Relaxed structures from a DFT study of CO adsorbed on amorphous HfO2 with 6.7 OH per nm²

They can include metastable forms and reference structures, such as a clean host or a free molecule. Learned potentials proposed many of the starting structures, and made any amorphous part.

A slab (CH14Hf28O64), relaxed in r2SCAN+rVV10 with the first 49 atoms held:
107
Lattice="11.0452 0 0 -0.3012 10.8186 0 0 0 30" pbc="T T F"
H 3.936 6.808 5
O 4.146 7.473 5.655
H 0.503 1.544 6.021
H 2.618 3.776 6.006
O 1.034 0.885 6.479
O 1.971 3.436 6.627
H 6.892 8.544 6.691
O 1.544 9.102 6.869
O 9.528 8.735 7.066
Hf 3.057 7.979 7.209
H 4.377 10.627 7.22
O 2.018 6.307 7.3
O 4.565 9.685 7.311
O 6.901 8.257 7.61
Hf -0.088 9.996 7.559
O 10.165 4.413 7.75
Hf 2.333 1.742 7.914
O 4.261 1.958 7.916
Hf 1.026 4.792 7.981
H 6.879 6.044 7.958
O 9.872 0.572 8.287
O 6.962 5.309 8.578
O 7.571 2.533 8.751
Hf 8.725 8.243 8.782
O 1.72 0.124 8.932
Hf 5.617 9.168 9.042
O 1.548 3.061 9.13
Hf 8.717 4.309 9.109
O 3.958 7.954 9.117
Hf 5.618 2.347 9.356
O 9.403 6.454 9.389
O 10.53 9.066 9.431
O 5.564 0.263 9.567
Hf 8.797 1.012 9.78
O 7.66 9.826 9.836
O 0.983 5.385 9.872
O 5.046 4.194 9.951
O 6.887 7.56 9.973
O 9.74 2.813 10.215
Hf 6.206 5.764 10.69
O 1.466 8.172 10.661
Hf 0.733 10.249 10.7
Hf -0.152 6.857 10.828
Hf 0.517 3.438 10.92
O 7.726 4.499 10.956
O 4.279 2.079 11.061
O 6.846 1.814 11.203
Hf 3.387 7.977 11.179
O 5.192 9.052 11.168
O 9.968 0.16 11.25
O 0.986 1.48 11.339
O 4.173 6.112 11.329
O 2.796 10.171 11.547
Hf 5.167 0.3 11.637
O 10.298 5.036 11.596
Hf 4.025 4.002 11.767
O 9.403 8.091 11.793
Hf 7.379 8.709 11.755
O 2.085 3.874 12.162
O 6.735 6.889 12.472
O 6.686 10.463 12.519
Hf 7.478 3.126 12.604
O 5.774 4.247 12.605
O 0.45 9.899 12.725
O 0.39 6.869 12.918
Hf 10.791 1.058 12.979
O 8.857 1.714 13.229
O -0.077 3.149 13.238
O 3.019 8.107 13.243
O 4.412 0.166 13.521
Hf 10.226 5.15 13.581
O 8.284 4.685 13.809
Hf 10.157 8.586 13.75
O 7.947 8.764 13.849
Hf 2.245 10.079 13.753
H 5.802 4.855 13.925
O 3.205 5.201 14.014
O 1.567 1.224 14.071
O 6.559 1.879 14.106
Hf 7.928 0.137 14.192
Hf 1.861 3.322 14.161
O 3.902 2.862 14.292
Hf 7.417 6.691 14.378
Hf 1.93 6.799 14.376
O 9.647 10.514 14.386
O 9.457 6.83 14.621
O 0.748 5.046 14.82
O 5.887 5.293 14.847
O 0.992 8.614 14.86
Hf 4.919 1.314 15.082
O 6.164 10.638 15.672
O 3.1 10.671 15.704
Hf 4.187 4.664 15.795
O 6.612 7.643 15.946
H 6.057 9.7 15.922
C 8.705 1.83 15.985
O 2.348 3.582 16.248
O 2.961 6.447 16.171
H 2.49 10.72 16.445
O 9.081 2.736 16.536
H 6.027 7.133 16.527
O 5.038 2.787 16.617
H 1.677 4.162 16.627
H 3.166 6.91 16.987
O 4.911 5.51 17.492
H 5.243 2.771 17.552
H 5.679 5.177 17.961

A slab (CH14Hf28O64), relaxed in r2SCAN+rVV10 with the first 49 atoms held:
107
Lattice="11.0452 0 0 -0.3012 10.8186 0 0 0 30" pbc="T T F"
H 3.936 6.808 5
O 4.146 7.473 5.655
H 0.503 1.544 6.021
H 2.618 3.776 6.006
O 1.034 0.885 6.479
O 1.971 3.436 6.627
H 6.892 8.544 6.691
O 1.544 9.102 6.869
O 9.528 8.735 7.066
Hf 3.057 7.979 7.209
H 4.377 10.627 7.22
O 2.018 6.307 7.3
O 4.565 9.685 7.311
O 6.901 8.257 7.61
Hf -0.088 9.996 7.559
O 10.165 4.413 7.75
Hf 2.333 1.742 7.914
O 4.261 1.958 7.916
Hf 1.026 4.792 7.981
H 6.879 6.044 7.958
O 9.872 0.572 8.287
O 6.962 5.309 8.578
O 7.571 2.533 8.751
Hf 8.725 8.243 8.782
O 1.72 0.124 8.932
Hf 5.617 9.168 9.042
O 1.548 3.061 9.13
Hf 8.717 4.309 9.109
O 3.958 7.954 9.117
Hf 5.618 2.347 9.356
O 9.403 6.454 9.389
O 10.53 9.066 9.431
O 5.564 0.263 9.567
Hf 8.797 1.012 9.78
O 7.66 9.826 9.836
O 0.983 5.385 9.872
O 5.046 4.194 9.951
O 6.887 7.56 9.973
O 9.74 2.813 10.215
Hf 6.206 5.764 10.69
O 1.466 8.172 10.661
Hf 0.733 10.249 10.7
Hf -0.152 6.857 10.828
Hf 0.517 3.438 10.92
O 7.726 4.499 10.956
O 4.279 2.079 11.061
O 6.846 1.814 11.203
Hf 3.387 7.977 11.179
O 5.192 9.052 11.168
O 9.968 0.16 11.251
O 0.986 1.48 11.339
O 4.174 6.112 11.329
O 2.796 10.171 11.547
Hf 5.167 0.3 11.638
O 10.298 5.036 11.596
Hf 4.025 4.002 11.768
O 9.404 8.091 11.793
Hf 7.379 8.709 11.755
O 2.085 3.874 12.163
O 6.735 6.889 12.471
O 6.686 10.463 12.519
Hf 7.478 3.126 12.604
O 5.774 4.247 12.605
O 0.45 9.899 12.725
O 0.39 6.869 12.919
Hf 10.79 1.058 12.979
O 8.857 1.714 13.229
O -0.077 3.149 13.238
O 3.018 8.107 13.243
O 4.412 0.166 13.521
Hf 10.225 5.15 13.581
Hf 10.157 8.586 13.75
O 8.284 4.685 13.809
O 7.948 8.764 13.848
Hf 2.245 10.079 13.753
H 5.803 4.857 13.925
O 3.204 5.201 14.014
O 1.567 1.224 14.071
O 6.559 1.879 14.106
Hf 7.929 0.137 14.192
Hf 1.861 3.322 14.161
O 3.902 2.862 14.292
Hf 7.416 6.693 14.377
Hf 1.93 6.799 14.376
O 9.647 10.515 14.386
O 9.456 6.831 14.621
O 0.747 5.046 14.82
O 5.887 5.295 14.847
O 0.992 8.614 14.86
Hf 4.919 1.314 15.082
O 6.163 10.636 15.67
O 3.099 10.671 15.703
Hf 4.187 4.664 15.795
O 6.608 7.649 15.941
H 6.057 9.697 15.916
C 8.682 1.837 15.99
O 2.348 3.581 16.248
O 2.96 6.446 16.172
H 2.489 10.719 16.444
O 9.028 2.75 16.549
H 6.024 7.14 16.523
O 5.042 2.788 16.614
H 1.678 4.162 16.627
H 3.164 6.907 16.988
H 5.257 2.774 17.548
O 4.913 5.511 17.489
H 5.685 5.181 17.954

A slab (CH14Hf28O64), relaxed in r2SCAN+rVV10 with the first 49 atoms held:
107
Lattice="11.0452 0 0 -0.3012 10.8186 0 0 0 30" pbc="T T F"
H 3.936 6.808 5
O 4.146 7.473 5.655
H 0.503 1.544 6.021
H 2.618 3.776 6.006
O 1.034 0.885 6.479
O 1.971 3.436 6.627
H 6.892 8.544 6.691
O 1.544 9.102 6.869
O 9.528 8.735 7.066
Hf 3.057 7.979 7.209
H 4.377 10.627 7.22
O 2.018 6.307 7.3
O 4.565 9.685 7.311
O 6.901 8.257 7.61
Hf -0.088 9.996 7.559
O 10.165 4.413 7.75
Hf 2.333 1.742 7.914
O 4.261 1.958 7.916
Hf 1.026 4.792 7.981
H 6.879 6.044 7.958
O 9.872 0.572 8.287
O 6.962 5.309 8.578
O 7.571 2.533 8.751
Hf 8.725 8.243 8.782
O 1.72 0.124 8.932
Hf 5.617 9.168 9.042
O 1.548 3.061 9.13
Hf 8.717 4.309 9.109
O 3.958 7.954 9.117
Hf 5.618 2.347 9.356
O 9.403 6.454 9.389
O 10.53 9.066 9.431
O 5.564 0.263 9.567
Hf 8.797 1.012 9.78
O 7.66 9.826 9.836
O 0.983 5.385 9.872
O 5.046 4.194 9.951
O 6.887 7.56 9.973
O 9.74 2.813 10.215
Hf 6.206 5.764 10.69
O 1.466 8.172 10.661
Hf 0.733 10.249 10.7
Hf -0.152 6.857 10.828
Hf 0.517 3.438 10.92
O 7.726 4.499 10.956
O 4.279 2.079 11.061
O 6.846 1.814 11.203
Hf 3.387 7.977 11.179
O 5.192 9.052 11.168
O 9.95 0.167 11.268
O 0.978 1.475 11.336
O 4.173 6.113 11.326
O 2.796 10.18 11.547
Hf 5.151 0.299 11.635
O 10.303 5.039 11.608
Hf 7.384 8.698 11.743
Hf 4.027 4.008 11.766
O 9.406 8.091 11.79
O 2.093 3.867 12.158
O 6.727 6.889 12.465
O 6.692 10.46 12.487
Hf 7.479 3.124 12.602
O 5.773 4.238 12.611
O 0.45 9.902 12.728
O 0.387 6.873 12.921
Hf 10.792 1.062 12.992
O -0.062 3.152 13.224
O 3.027 8.113 13.236
O 8.864 1.735 13.28
O 4.433 0.149 13.532
Hf 10.229 5.141 13.598
O 8.268 4.709 13.78
Hf 10.162 8.588 13.753
O 7.944 8.762 13.833
Hf 2.249 10.084 13.761
H 5.809 4.859 13.931
O 3.225 5.195 14.006
Hf 7.915 0.126 14.141
O 1.574 1.222 14.071
O 6.565 1.861 14.091
Hf 1.871 3.328 14.161
O 3.903 2.85 14.314
Hf 7.418 6.699 14.372
Hf 1.943 6.799 14.367
O 9.631 10.518 14.394
O 9.458 6.832 14.626
O 0.779 5.06 14.803
O 5.895 5.3 14.85
O 1.001 8.617 14.857
Hf 4.935 1.319 15.091
O 3.119 10.674 15.71
O 6.252 10.695 15.711
Hf 4.197 4.668 15.803
C 9.283 3.378 16.015
O 6.636 7.646 15.953
H 6.159 9.766 15.999
O 2.357 3.589 16.248
O 2.975 6.46 16.158
H 6.054 7.139 16.54
H 2.519 10.723 16.459
O 5.068 2.805 16.61
O 8.456 2.848 16.57
H 1.687 4.165 16.634
H 3.181 6.92 16.975
H 5.612 2.829 17.398
O 4.914 5.538 17.488
H 5.612 5.19 18.044
